Relaxed point defects in Al3Sb2Te2Li2Br2Na (P-4m2)

Each is one defect in a periodic cell, named by the atoms that it adds and removes. Nearby atoms may have rearranged, and its site needn't be the most stable one. Unless it was free, the lattice is the bulk crystal's, which may come from another functional.

One Te vacancy (Al15Br10Li10Na5Sb10Te9, charge +2), loosely relaxed in r2SCAN+rVV10:
59
Lattice="-4.3118 -8.6237 0 -8.6237 4.3118 0 4.3118 0 -18.8982" pbc="T T T"
Al -4.314 -4.272 -18.842
Al 0 -4.312 -18.817
Al -4.304 -0.041 -18.84
Al 0.033 0.014 -18.847
Al 4.286 -0.016 -18.848
Sb 0.007 -6.484 -17.318
Sb -4.298 -6.446 -17.337
Sb -4.311 -2.156 -17.292
Sb -0.004 -2.141 -17.318
Sb -4.316 2.132 -17.335
Al -2.151 -6.465 -15.763
Al 2.157 -2.163 -15.767
Al -2.151 2.154 -15.787
Al -6.472 -2.154 -15.746
Al -2.148 -2.154 -15.749
Te -6.472 -4.324 -14.251
Te -2.147 -4.312 -14.237
Te -6.47 0.004 -14.231
Te -2.153 0.011 -14.249
Te 2.154 -0.005 -14.249
Li -8.626 -4.327 -12.557
Li -4.314 -4.313 -12.572
Li -4.303 0.02 -12.552
Li -0.002 -0.012 -12.552
Li 0 -4.299 -12.54
Br -4.339 -6.467 -11.263
Br -8.621 -2.162 -11.253
Br -4.279 -2.154 -11.272
Br -0.004 -2.155 -11.203
Br -4.301 2.162 -11.205
Na -2.177 -6.484 -9.576
Na -6.437 -2.152 -9.58
Na -6.443 -6.474 -9.488
Na -2.177 -2.157 -9.493
Na -6.461 2.152 -9.497
Br -2.182 -4.372 -7.715
Br -10.814 -4.275 -7.71
Br -6.445 -4.257 -7.711
Br -6.433 -0.045 -7.714
Br -2.154 -0.005 -7.685
Li -8.628 -4.454 -6.644
Li -8.62 0.139 -6.649
Li -4.313 -4.318 -6.392
Li -0.017 -0.102 -6.387
Li -4.293 0.094 -6.391
Te -4.409 -6.506 -4.704
Te -4.207 -2.127 -4.707
Te -8.588 2.017 -4.69
Te -4.336 2.284 -4.692
Al -6.461 2.153 -3.153
Al -6.54 -6.489 -3.123
Al -2.075 -2.138 -3.125
Al -2.734 -6.472 -2.757
Al -5.884 -2.163 -2.761
Sb -2.155 -0.001 -1.561
Sb -10.782 -4.37 -1.529
Sb -6.476 -4.363 -1.534
Sb -2.142 -4.26 -1.532
Sb -6.462 0.051 -1.53

One Te vacancy (Al15Br10Li10Na5Sb10Te9, charge -2), relaxed in r2SCAN+rVV10:
59
Lattice="-4.3118 -8.6237 0 -8.6237 4.3118 0 4.3118 0 -18.8982" pbc="T T T"
Sb -4.32 -6.458 -17.451
Sb -0.009 -6.441 -17.401
Sb -4.314 -2.153 -17.398
Sb 0.005 -2.183 -17.401
Sb -4.303 2.147 -17.448
Al -2.174 -6.462 -15.881
Al -2.156 -2.164 -15.862
Al 2.172 -2.159 -15.882
Al -6.471 -2.143 -15.859
Al -2.155 2.154 -15.891
Te -6.482 -4.32 -14.293
Te -2.166 -4.319 -14.273
Te -6.446 0.014 -14.271
Te -2.149 0.007 -14.289
Te 2.141 0.001 -14.302
Li -8.641 -4.333 -12.592
Li -4.328 -4.318 -12.586
Li 0.008 -4.287 -12.587
Li -4.29 0.015 -12.553
Li -0.006 -0.01 -12.563
Br -4.343 -6.46 -11.153
Br -8.62 -2.156 -11.213
Br -4.273 -2.171 -11.159
Br 0.044 -2.159 -11.12
Br -4.35 2.168 -11.117
Na -2.145 -6.535 -9.378
Na -6.467 -2.101 -9.38
Na -6.49 -6.347 -9.291
Na -2.125 -2.293 -9.295
Na -6.462 2.152 -9.19
Br -2.159 -0.007 -7.742
Br -2.046 -4.459 -7.562
Br -6.578 -4.173 -7.565
Br -10.708 -4.255 -7.517
Br -6.545 -0.063 -7.522
Li -4.314 -4.311 -6.264
Li -0.024 -0.08 -6.24
Li -4.295 0.082 -6.243
Li -8.624 -3.7 -5.584
Li -8.639 -0.606 -5.59
Te -4.47 -6.507 -4.682
Te -4.154 -2.113 -4.684
Te -8.579 1.974 -4.652
Te -4.364 2.339 -4.653
Al -6.72 -2.17 -3.66
Al -10.53 -2.137 -3.657
Al -6.529 -6.424 -3.098
Al -2.1 -2.196 -3.096
Al -6.471 2.158 -3.041
Sb -2.15 -4.443 -1.691
Sb -10.78 -4.176 -1.702
Sb -6.476 -4.177 -1.689
Sb -6.469 -0.132 -1.702
Sb -2.156 0.003 -1.582
Al -12.891 -4.273 -0.094
Al -8.63 -4.284 -0.137
Al -4.314 -4.312 -0.146
Al -8.622 -0.024 -0.139
Al -4.357 -0.039 -0.094

One Te vacancy (Al15Br10Li10Na5Sb10Te9, charge -1, atomic moments summing to 0.4 μB), relaxed in r2SCAN+rVV10:
59
Lattice="-4.3118 -8.6237 0 -8.6237 4.3118 0 4.3118 0 -18.8982" pbc="T T T"
Sb -4.32 -6.48 -17.424
Sb -0.013 -6.444 -17.405
Sb -4.313 -2.153 -17.402
Sb 0.01 -2.181 -17.404
Sb -4.301 2.172 -17.421
Al -2.168 -6.47 -15.857
Al -2.156 -2.161 -15.859
Al 2.168 -2.151 -15.859
Al -6.47 -2.145 -15.857
Al -2.154 2.155 -15.86
Te -6.476 -4.311 -14.292
Te -2.163 -4.313 -14.283
Te -6.451 0.009 -14.281
Te -2.152 0 -14.288
Te 2.142 0.001 -14.285
Li -8.635 -4.334 -12.581
Li -4.323 -4.308 -12.579
Li 0.008 -4.283 -12.584
Li -4.295 0.005 -12.55
Li -0.01 -0.002 -12.55
Br -4.356 -6.45 -11.152
Br -8.621 -2.152 -11.223
Br -4.267 -2.17 -11.149
Br 0.051 -2.155 -11.127
Br -4.356 2.16 -11.129
Na -2.147 -6.515 -9.416
Na -6.475 -2.113 -9.411
Na -6.512 -6.356 -9.315
Na -2.106 -2.278 -9.316
Na -6.463 2.147 -9.217
Br -2.159 -0.005 -7.709
Br -2.046 -4.453 -7.545
Br -10.675 -4.243 -7.524
Br -6.584 -4.179 -7.545
Br -6.58 -0.076 -7.518
Li -4.315 -4.314 -6.271
Li -0.009 -0.057 -6.277
Li -4.308 0.054 -6.276
Li -8.623 -3.865 -5.848
Li -8.633 -0.45 -5.844
Te -4.317 -6.503 -4.666
Te -4.309 -2.124 -4.665
Te -8.616 2.019 -4.663
Te -4.324 2.29 -4.664
Al -10.463 -2.154 -3.449
Al -6.786 -2.155 -3.447
Al -6.456 -6.44 -3.13
Al -2.17 -2.184 -3.128
Al -6.47 2.158 -3.083
Sb -2.138 -4.398 -1.669
Sb -10.763 -4.227 -1.67
Sb -6.49 -4.228 -1.67
Sb -6.487 -0.082 -1.669
Sb -2.155 0.001 -1.606
Al -4.284 -8.588 -0.089
Al -8.626 -4.314 -0.093
Al -4.314 -4.312 -0.13
Al -8.626 0.007 -0.092
Al -4.338 -0.035 -0.089

One Te vacancy (Al30Br20Li20Na10Sb20Te19), relaxed in r2SCAN+rVV10:
119
Lattice="12.9355 4.3118 0 4.3118 -12.9355 0 4.3118 -4.3118 -18.8982" pbc="T T T"
Al 8.619 -12.947 -18.88
Al 12.939 -12.929 -18.882
Al 8.609 -8.68 -18.822
Al 8.637 -4.259 -18.823
Sb 17.248 -10.78 -17.357
Sb 8.639 -15.116 -17.339
Sb 12.932 -15.05 -17.277
Sb 8.624 -10.825 -17.276
Sb 12.919 -10.76 -17.344
Sb 8.623 -6.469 -17.32
Sb 12.93 -6.455 -17.327
Sb 17.261 -6.457 -17.344
Sb 12.924 -2.167 -17.345
Sb 17.253 -2.172 -17.326
Al 15.091 -10.765 -15.804
Al 19.402 -10.796 -15.797
Al 6.474 -6.477 -15.765
Al 10.773 -6.463 -15.767
Al 15.099 -6.458 -15.795
Al 15.084 -2.166 -15.794
Al 10.792 -2.133 -15.755
Al 10.768 -15.083 -15.743
Al 6.456 -10.803 -15.749
Al 10.791 -10.79 -15.746
Te 10.779 -12.936 -14.179
Te 15.105 -12.9 -14.224
Te 19.387 -8.66 -14.216
Te 6.463 -8.637 -14.211
Te 10.788 -8.622 -14.214
Te 15.095 -8.615 -14.249
Te 6.458 -4.317 -14.212
Te 10.787 -4.3 -14.219
Te 15.091 -4.311 -14.233
Te 15.08 -0.012 -14.242
Li 8.606 -12.939 -12.528
Li 12.958 -12.93 -12.527
Li 8.627 -8.627 -12.529
Li 12.951 -8.624 -12.535
Li 17.23 -8.63 -12.539
Li 4.295 -4.315 -12.544
Li 8.627 -4.311 -12.537
Li 12.941 -4.308 -12.529
Li 17.238 -4.311 -12.53
Li 12.938 0.001 -12.538
Br 8.623 -10.788 -11.165
Br 12.957 -10.778 -11.164
Br 17.226 -10.783 -11.18
Br 4.306 -6.46 -11.169
Br 8.627 -6.465 -11.172
Br 12.94 -6.467 -11.176
Br 17.247 -6.476 -11.178
Br 4.301 -2.164 -11.171
Br 8.653 -2.154 -11.177
Br 12.936 -2.146 -11.171
Na 6.486 -2.16 -9.458
Na 6.466 -10.796 -9.408
Na 10.789 -10.802 -9.415
Na 15.099 -10.787 -9.377
Na 19.377 -10.78 -9.446
Na 6.47 -6.458 -9.411
Na 10.787 -6.465 -9.399
Na 15.092 -6.474 -9.406
Na 10.793 -2.147 -9.383
Na 15.09 -2.144 -9.406
Br 6.466 -8.626 -7.654
Br 10.79 -8.647 -7.65
Br 6.509 -12.98 -7.638
Br 10.742 -12.987 -7.639
Br 15.134 -8.624 -7.627
Br 6.423 -4.271 -7.642
Br 10.736 -4.309 -7.626
Br 15.079 -4.299 -7.649
Br 10.779 0 -7.605
Br 15.123 0.044 -7.638
Li 8.622 -12.945 -6.314
Li 8.629 -8.678 -6.295
Li 4.304 -8.572 -6.294
Li 12.957 -8.639 -6.296
Li 4.31 -4.308 -6.321
Li 12.912 -4.3 -6.295
Li 17.278 -8.659 -6.24
Li 8.589 -4.276 -6.241
Li 8.606 -0.053 -6.248
Li 12.95 0.052 -6.246
Te 8.669 -10.873 -4.606
Te 4.336 -10.751 -4.622
Te 13.04 -10.792 -4.611
Te 8.597 -6.498 -4.623
Te 12.936 -6.469 -4.622
Te 4.263 -6.374 -4.609
Te 12.829 -2.144 -4.613
Te 8.299 -2.165 -4.539
Te 13.255 2.165 -4.541
Al 6.491 -10.799 -3.067
Al 10.857 -10.811 -3.073
Al 6.441 -6.451 -3.069
Al 10.766 -6.471 -3.088
Al 15.104 -6.465 -3.087
Al 2.731 -2.156 -3.094
Al 5.887 -2.159 -3.095
Al 10.597 -2.158 -3.118
Al 15.013 -2.127 -3.074
Al 10.96 2.157 -3.117
Sb 15.135 -8.632 -1.552
Sb 10.736 -4.305 -1.551
Sb 10.777 -0.001 -1.57
Sb 6.467 -8.624 -1.542
Sb 10.786 -8.634 -1.548
Sb 2.197 -4.283 -1.538
Sb 6.395 -4.29 -1.538
Sb 15.084 -4.302 -1.546
Sb 2.226 -0.024 -1.536
Sb 6.427 -0.034 -1.539
Al 12.957 -8.634 -0.008
Al 8.576 -4.282 -0.005
Al 12.914 -4.301 -0.006
Al 0.045 -0.032 -0.002
Al 8.611 -0.012 -0.016
Al 12.944 0.011 -0.017

One Te vacancy (Al30Br20Li20Na10Sb20Te19, charge +1, atomic moments summing to 0.3 μB), relaxed in r2SCAN+rVV10:
119
Lattice="12.9355 4.3118 0 4.3118 -12.9355 0 4.3118 -4.3118 -18.8982" pbc="T T T"
Al 21.521 -12.93 -18.892
Al 17.215 -4.314 -18.892
Sb 8.615 -15.078 -17.36
Sb 12.933 -15.096 -17.375
Sb 8.624 -10.776 -17.374
Sb 12.925 -10.776 -17.373
Sb 17.244 -10.775 -17.36
Sb 12.931 -6.475 -17.357
Sb 17.239 -6.48 -17.359
Sb 12.928 -2.163 -17.373
Sb 8.617 -6.469 -17.345
Sb 17.239 -2.153 -17.349
Al 10.778 -15.097 -15.817
Al 6.467 -10.772 -15.817
Al 10.777 -10.779 -15.814
Al 15.08 -10.775 -15.817
Al 19.396 -10.777 -15.804
Al 6.459 -6.47 -15.795
Al 10.781 -6.471 -15.795
Al 15.084 -6.465 -15.804
Al 10.777 -2.159 -15.815
Al 15.075 -2.159 -15.808
Te 10.779 -12.939 -14.281
Te 15.088 -12.934 -14.282
Te 6.459 -8.627 -14.262
Te 10.771 -8.631 -14.261
Te 15.085 -8.624 -14.27
Te 19.404 -8.616 -14.274
Te 6.461 -4.31 -14.265
Te 10.785 -4.309 -14.265
Te 15.096 -4.31 -14.264
Te 15.088 -0.001 -14.271
Li 8.628 -12.932 -12.583
Li 12.94 -12.93 -12.59
Li 8.617 -8.633 -12.559
Li 12.934 -8.623 -12.572
Li 17.245 -8.611 -12.583
Li 4.306 -4.317 -12.578
Li 8.629 -4.323 -12.581
Li 12.942 -4.302 -12.565
Li 17.245 -4.31 -12.555
Li 12.928 -0.003 -12.585
Br 8.668 -2.155 -11.257
Br 8.622 -10.796 -11.202
Br 12.936 -10.784 -11.232
Br 17.238 -10.776 -11.25
Br 4.321 -6.456 -11.205
Br 8.62 -6.469 -11.219
Br 12.945 -6.466 -11.23
Br 17.263 -6.474 -11.208
Br 4.321 -2.156 -11.234
Br 12.965 -2.14 -11.216
Na 10.796 -10.787 -9.465
Na 15.092 -10.761 -9.489
Na 19.392 -10.785 -9.54
Na 10.789 -6.488 -9.47
Na 15.093 -6.457 -9.465
Na 6.512 -2.164 -9.544
Na 10.801 -2.16 -9.473
Na 6.471 -10.816 -9.439
Na 6.481 -6.469 -9.448
Na 15.106 -2.11 -9.449
Br 10.8 -13 -7.7
Br 6.466 -8.639 -7.687
Br 10.771 -8.649 -7.689
Br 15.111 -8.628 -7.696
Br 6.481 -4.251 -7.69
Br 10.794 -4.32 -7.716
Br 15.108 -4.28 -7.706
Br 10.818 0.021 -7.719
Br 6.519 -13.033 -7.649
Br 15.151 0.095 -7.647
Li 8.687 -12.908 -6.431
Li 12.938 -8.615 -6.374
Li 17.251 -8.575 -6.365
Li 4.312 -8.541 -6.355
Li 4.374 -4.322 -6.406
Li 8.663 -4.337 -6.357
Li 12.946 -4.323 -6.384
Li 8.67 -0.012 -6.371
Li 12.947 -0.023 -6.373
Li 8.621 -8.697 -6.346
Te 8.599 -10.907 -4.654
Te 12.869 -10.782 -4.69
Te 8.623 -6.516 -4.684
Te 12.926 -6.467 -4.685
Te 17.216 -6.419 -4.698
Te 4.328 -6.347 -4.653
Te 8.695 -2.166 -4.706
Te 12.955 -2.158 -4.701
Te 12.823 2.169 -4.694
Al 6.418 -10.755 -3.157
Al 6.493 -2.154 -3.235
Al 15.084 -2.176 -3.154
Al 10.752 -10.79 -3.097
Al 6.495 -6.453 -3.112
Al 10.774 -6.469 -3.138
Al 15.066 -6.464 -3.134
Al 10.81 -2.163 -3.135
Al 10.662 2.155 -3.107
Al 1.618 -2.155 -2.787
Sb 6.463 -8.62 -1.584
Sb 10.768 -8.619 -1.582
Sb 15.071 -8.615 -1.58
Sb 6.485 -4.274 -1.61
Sb 10.781 -4.315 -1.589
Sb 15.089 -4.313 -1.584
Sb 6.469 -0.038 -1.604
Sb 10.767 -0.01 -1.582
Sb 2.164 -4.373 -1.541
Sb 2.154 0.067 -1.545
Al 4.309 -8.62 -0.027
Al 8.618 -8.623 -0.021
Al 12.92 -8.622 -0.013
Al 4.356 -4.294 -0.011
Al 8.625 -4.306 -0.027
Al 12.931 -4.315 -0.024
Al 4.343 -0.018 -0.009
Al 8.61 -0.016 -0.019
